Relaxed structures from a DFT study of N2O adsorbed on hydroxylated anatase TiO2(001), with 4.7 terminal OH per nm²

They can include metastable forms and reference structures, such as a clean host or a free molecule. Learned potentials proposed many of the starting structures, and made any amorphous part.

A slab (H12N2O79Ti36), relaxed in r2SCAN+rVV10 with the first 63 atoms held:
129
Lattice="11.3252 0 0 0 11.3252 0 0 0 29" pbc="T T F"
H 8.209 0.358 5
H 1.219 0.565 5.51
H 5.074 3.08 5.616
O 7.602 0.597 5.709
H 11.316 2.146 5.725
O 0.296 0.587 5.818
O 3.492 0.589 5.821
H 3.692 1.567 5.768
H 7.426 2.144 5.76
O 11.254 3.138 5.788
O 4.137 3.077 5.883
O 7.269 3.125 5.881
O 0.017 5.879 6.621
O 3.733 5.895 6.627
O 7.56 5.909 6.598
O 11.28 9.149 6.622
O 3.805 9.166 6.598
O 7.571 9.197 6.658
Ti 11.31 4.165 7.205
Ti 3.755 10.856 7.22
Ti 7.536 10.867 7.233
Ti 3.772 4.221 7.28
Ti 7.527 4.213 7.252
Ti 11.322 10.812 7.269
Ti -0.001 7.499 7.414
Ti 3.772 7.538 7.405
Ti 7.549 7.511 7.417
O 9.453 11.131 7.65
O 5.666 11.151 7.643
O 1.909 3.917 7.657
O 9.411 4.004 7.693
O 5.644 4.198 7.778
O 5.663 7.532 7.775
O 9.434 7.519 7.785
O 1.884 7.566 7.78
O 1.871 10.9 7.752
O 3.765 3.738 9.233
O 7.541 3.722 9.218
O 11.323 3.737 9.187
O 7.551 11.246 9.197
O 11.315 11.25 9.237
O 3.781 11.277 9.204
O 3.774 7.502 9.328
O 7.546 7.479 9.333
O 11.324 7.494 9.337
Ti 1.874 3.714 9.639
Ti 9.431 3.734 9.633
Ti 5.655 11.305 9.639
Ti 9.438 11.298 9.65
Ti 5.659 3.75 9.663
Ti 1.887 7.501 9.727
Ti 5.658 7.518 9.728
Ti 9.437 7.51 9.728
Ti 1.89 11.271 9.658
O 1.877 1.839 10.058
O 5.665 1.846 10.059
O 9.434 1.844 10.06
O 1.883 5.615 10.093
O 5.657 5.631 10.125
O 9.435 5.617 10.103
O 1.894 9.389 10.119
O 5.66 9.404 10.093
O 9.427 9.398 10.096
O 5.645 11.287 11.604
O 9.436 11.295 11.636
O 1.87 3.721 11.671
O 5.665 3.721 11.694
O 9.431 3.723 11.68
O 1.884 7.512 11.67
O 5.658 7.517 11.699
O 9.429 7.508 11.688
O 1.884 11.294 11.656
Ti 1.883 9.413 12.04
Ti 5.654 9.409 12.031
Ti 9.427 9.413 12.029
Ti 5.651 1.828 12.08
Ti 1.885 1.861 12.104
Ti 9.428 1.863 12.097
Ti 1.88 5.613 12.096
Ti 5.667 5.588 12.126
Ti 9.433 5.6 12.127
O 3.768 9.41 12.437
O 7.542 9.408 12.424
O 11.319 9.384 12.428
O 3.761 1.844 12.534
O 7.55 1.815 12.509
O 11.315 1.809 12.547
O 3.776 5.614 12.529
O 11.322 5.594 12.541
O 7.541 5.615 12.576
O 5.666 1.422 13.973
O 1.894 6.042 13.987
O 1.876 9.433 13.994
O 9.431 9.434 13.973
O 5.658 9.482 13.98
O 1.879 1.711 14.093
O 9.411 1.694 14.092
O 5.63 5.789 14.114
O 9.453 5.868 14.069
Ti 7.542 9.403 14.347
Ti 11.315 9.404 14.343
Ti 3.77 9.436 14.357
Ti 0.005 1.435 14.512
Ti 3.788 1.419 14.515
Ti 7.538 1.386 14.477
Ti 0.01 6.091 14.51
Ti 3.769 6.103 14.481
Ti 7.556 6.054 14.559
O 3.807 7.783 15.117
O 7.521 7.775 15.12
O 11.307 7.794 15.14
O 11.294 11.095 15.11
O 3.728 11.064 15.166
O 7.59 11.053 15.151
O 4.086 2.503 15.891
O 7.171 2.514 15.881
O 0.254 5.027 15.903
O 3.412 4.976 15.898
O 11.28 2.493 16.026
H 3.858 3.477 15.964
H 0.103 4.045 16.017
H 7.533 4.063 16.046
O 7.612 5.053 15.997
H 6.228 2.518 16.134
H 2.476 4.979 16.167
H 10.715 2.182 16.744
N 9.449 9.717 17.296
N 9.431 10.835 17.411
O 9.404 0.684 17.53

A slab (H12N2O79Ti36), relaxed in r2SCAN+rVV10 with the first 63 atoms held:
129
Lattice="11.3252 0 0 0 11.3252 0 0 0 29" pbc="T T F"
H 8.209 0.358 5
H 1.219 0.565 5.51
H 5.074 3.08 5.616
O 7.602 0.597 5.709
H 11.316 2.146 5.725
O 0.296 0.587 5.818
O 3.492 0.589 5.821
H 3.692 1.567 5.768
H 7.426 2.144 5.76
O 11.254 3.138 5.788
O 4.137 3.077 5.883
O 7.269 3.125 5.881
O 0.017 5.879 6.621
O 3.733 5.895 6.627
O 7.56 5.909 6.598
O 11.28 9.149 6.622
O 3.805 9.166 6.598
O 7.571 9.197 6.658
Ti 11.31 4.165 7.205
Ti 3.755 10.856 7.22
Ti 7.536 10.867 7.233
Ti 3.772 4.221 7.28
Ti 7.527 4.213 7.252
Ti 11.322 10.812 7.269
Ti -0.001 7.499 7.414
Ti 3.772 7.538 7.405
Ti 7.549 7.511 7.417
O 9.453 11.131 7.65
O 5.666 11.151 7.643
O 1.909 3.917 7.657
O 9.411 4.004 7.693
O 5.644 4.198 7.778
O 5.663 7.532 7.775
O 9.434 7.519 7.785
O 1.884 7.566 7.78
O 1.871 10.9 7.752
O 3.765 3.738 9.233
O 7.541 3.722 9.218
O 11.323 3.737 9.187
O 7.551 11.246 9.197
O 11.315 11.25 9.237
O 3.781 11.277 9.204
O 3.774 7.502 9.328
O 7.546 7.479 9.333
O 11.324 7.494 9.337
Ti 1.874 3.714 9.639
Ti 9.431 3.734 9.633
Ti 5.655 11.305 9.639
Ti 9.438 11.298 9.65
Ti 5.659 3.75 9.663
Ti 1.887 7.501 9.727
Ti 5.658 7.518 9.728
Ti 9.437 7.51 9.728
Ti 1.89 11.271 9.658
O 1.877 1.839 10.058
O 5.665 1.846 10.059
O 9.434 1.844 10.06
O 1.883 5.615 10.093
O 5.657 5.631 10.125
O 9.435 5.617 10.103
O 1.894 9.389 10.119
O 5.66 9.404 10.093
O 9.427 9.398 10.096
O 5.646 11.287 11.605
O 9.438 11.295 11.636
O 1.871 3.721 11.671
O 5.665 3.721 11.693
O 9.432 3.723 11.68
O 1.886 7.512 11.671
O 5.659 7.517 11.7
O 9.429 7.508 11.687
O 1.883 11.294 11.656
Ti 1.884 9.413 12.041
Ti 5.657 9.409 12.032
Ti 9.428 9.413 12.028
Ti 5.652 1.829 12.08
Ti 1.886 1.861 12.104
Ti 9.43 1.863 12.096
Ti 1.881 5.612 12.096
Ti 5.668 5.588 12.126
Ti 9.434 5.6 12.127
O 3.769 9.411 12.437
O 7.543 9.408 12.426
O 11.32 9.382 12.428
O 3.761 1.843 12.534
O 7.551 1.816 12.507
O 11.316 1.81 12.548
O 3.777 5.614 12.529
O 11.324 5.595 12.54
O 7.542 5.614 12.575
O 5.667 1.428 13.974
O 1.896 6.038 13.989
O 1.877 9.431 13.995
O 9.432 9.432 13.971
O 5.66 9.48 13.982
O 1.881 1.716 14.095
O 9.412 1.693 14.091
O 5.632 5.788 14.114
O 9.454 5.867 14.068
Ti 11.315 9.402 14.344
Ti 3.771 9.435 14.356
Ti 7.545 9.402 14.351
Ti 0.007 1.437 14.513
Ti 3.789 1.421 14.517
Ti 7.538 1.387 14.474
Ti 0.012 6.089 14.509
Ti 3.771 6.102 14.481
Ti 7.557 6.052 14.558
O 3.807 7.782 15.117
O 7.523 7.772 15.121
O 11.307 7.792 15.141
O 7.589 11.055 15.149
O 11.299 11.096 15.106
O 3.73 11.065 15.164
O 4.087 2.501 15.895
O 7.184 2.508 15.888
O 0.253 5.026 15.902
O 3.418 4.975 15.899
O 11.271 2.493 16.029
H 3.863 3.475 15.966
H 0.102 4.043 16.015
H 7.542 4.061 16.05
O 7.614 5.051 15.997
H 6.243 2.512 16.146
H 2.483 4.978 16.171
H 10.701 2.195 16.752
O 9.418 9.651 17.085
N 9.471 10.794 17.36
N 9.522 0.561 17.623

A slab (H12N2O79Ti36), relaxed in r2SCAN+rVV10 with the first 63 atoms held:
129
Lattice="11.3252 0 0 0 11.3252 0 0 0 29" pbc="T T F"
H 8.209 0.358 5
H 1.219 0.565 5.51
H 5.074 3.08 5.616
O 7.602 0.597 5.709
H 11.316 2.146 5.725
O 0.296 0.587 5.818
O 3.492 0.589 5.821
H 3.692 1.567 5.768
H 7.426 2.144 5.76
O 11.254 3.138 5.788
O 4.137 3.077 5.883
O 7.269 3.125 5.881
O 0.017 5.879 6.621
O 3.733 5.895 6.627
O 7.56 5.909 6.598
O 11.28 9.149 6.622
O 3.805 9.166 6.598
O 7.571 9.197 6.658
Ti 11.31 4.165 7.205
Ti 3.755 10.856 7.22
Ti 7.536 10.867 7.233
Ti 3.772 4.221 7.28
Ti 7.527 4.213 7.252
Ti 11.322 10.812 7.269
Ti -0.001 7.499 7.414
Ti 3.772 7.538 7.405
Ti 7.549 7.511 7.417
O 9.453 11.131 7.65
O 5.666 11.151 7.643
O 1.909 3.917 7.657
O 9.411 4.004 7.693
O 5.644 4.198 7.778
O 5.663 7.532 7.775
O 9.434 7.519 7.785
O 1.884 7.566 7.78
O 1.871 10.9 7.752
O 3.765 3.738 9.233
O 7.541 3.722 9.218
O 11.323 3.737 9.187
O 7.551 11.246 9.197
O 11.315 11.25 9.237
O 3.781 11.277 9.204
O 3.774 7.502 9.328
O 7.546 7.479 9.333
O 11.324 7.494 9.337
Ti 1.874 3.714 9.639
Ti 9.431 3.734 9.633
Ti 5.655 11.305 9.639
Ti 9.438 11.298 9.65
Ti 5.659 3.75 9.663
Ti 1.887 7.501 9.727
Ti 5.658 7.518 9.728
Ti 9.437 7.51 9.728
Ti 1.89 11.271 9.658
O 1.877 1.839 10.058
O 5.665 1.846 10.059
O 9.434 1.844 10.06
O 1.883 5.615 10.093
O 5.657 5.631 10.125
O 9.435 5.617 10.103
O 1.894 9.389 10.119
O 5.66 9.404 10.093
O 9.427 9.398 10.096
O 5.644 11.288 11.608
O 9.436 11.294 11.636
O 1.869 3.721 11.672
O 5.667 3.721 11.694
O 9.433 3.723 11.68
O 1.886 7.512 11.67
O 5.658 7.516 11.698
O 9.431 7.507 11.687
O 1.886 11.295 11.656
Ti 1.884 9.413 12.04
Ti 5.655 9.409 12.031
Ti 9.429 9.413 12.029
Ti 5.651 1.83 12.084
Ti 1.884 1.86 12.106
Ti 9.428 1.862 12.095
Ti 1.883 5.612 12.095
Ti 5.667 5.589 12.124
Ti 9.437 5.6 12.127
O 3.769 9.411 12.435
O 7.543 9.406 12.421
O 11.32 9.388 12.426
O 3.759 1.842 12.538
O 7.55 1.809 12.506
O 11.314 1.802 12.545
O 0 5.6 12.54
O 3.778 5.612 12.527
O 7.544 5.617 12.575
O 5.668 1.454 13.984
O 1.899 6.042 13.987
O 1.878 9.427 13.993
O 9.431 9.422 13.973
O 5.659 9.47 13.979
O 1.874 1.72 14.098
O 9.412 1.697 14.09
O 5.633 5.793 14.11
O 9.456 5.862 14.073
Ti 7.543 9.396 14.344
Ti 11.316 9.409 14.342
Ti 3.77 9.435 14.356
Ti 0.002 1.436 14.511
Ti 3.786 1.425 14.523
Ti 7.542 1.378 14.475
Ti 0.017 6.1 14.508
Ti 3.772 6.104 14.482
Ti 7.557 6.051 14.552
O 3.807 7.782 15.119
O 7.528 7.766 15.124
O 11.305 7.795 15.144
O 7.586 11.046 15.135
O 11.295 11.093 15.099
O 3.733 11.065 15.159
O 4.057 2.493 15.911
O 7.23 2.489 15.913
O 0.271 5.04 15.908
O 3.424 4.98 15.902
O 11.259 2.518 16.008
H 3.855 3.471 15.98
H 0.157 4.045 15.972
H 7.537 4.04 16.03
O 7.603 5.034 15.985
H 6.307 2.464 16.223
H 2.492 4.993 16.184
H 10.564 2.421 16.671
O 9.6 4.112 18.039
N 9.6 5.294 18.021
N 9.597 6.417 18.01
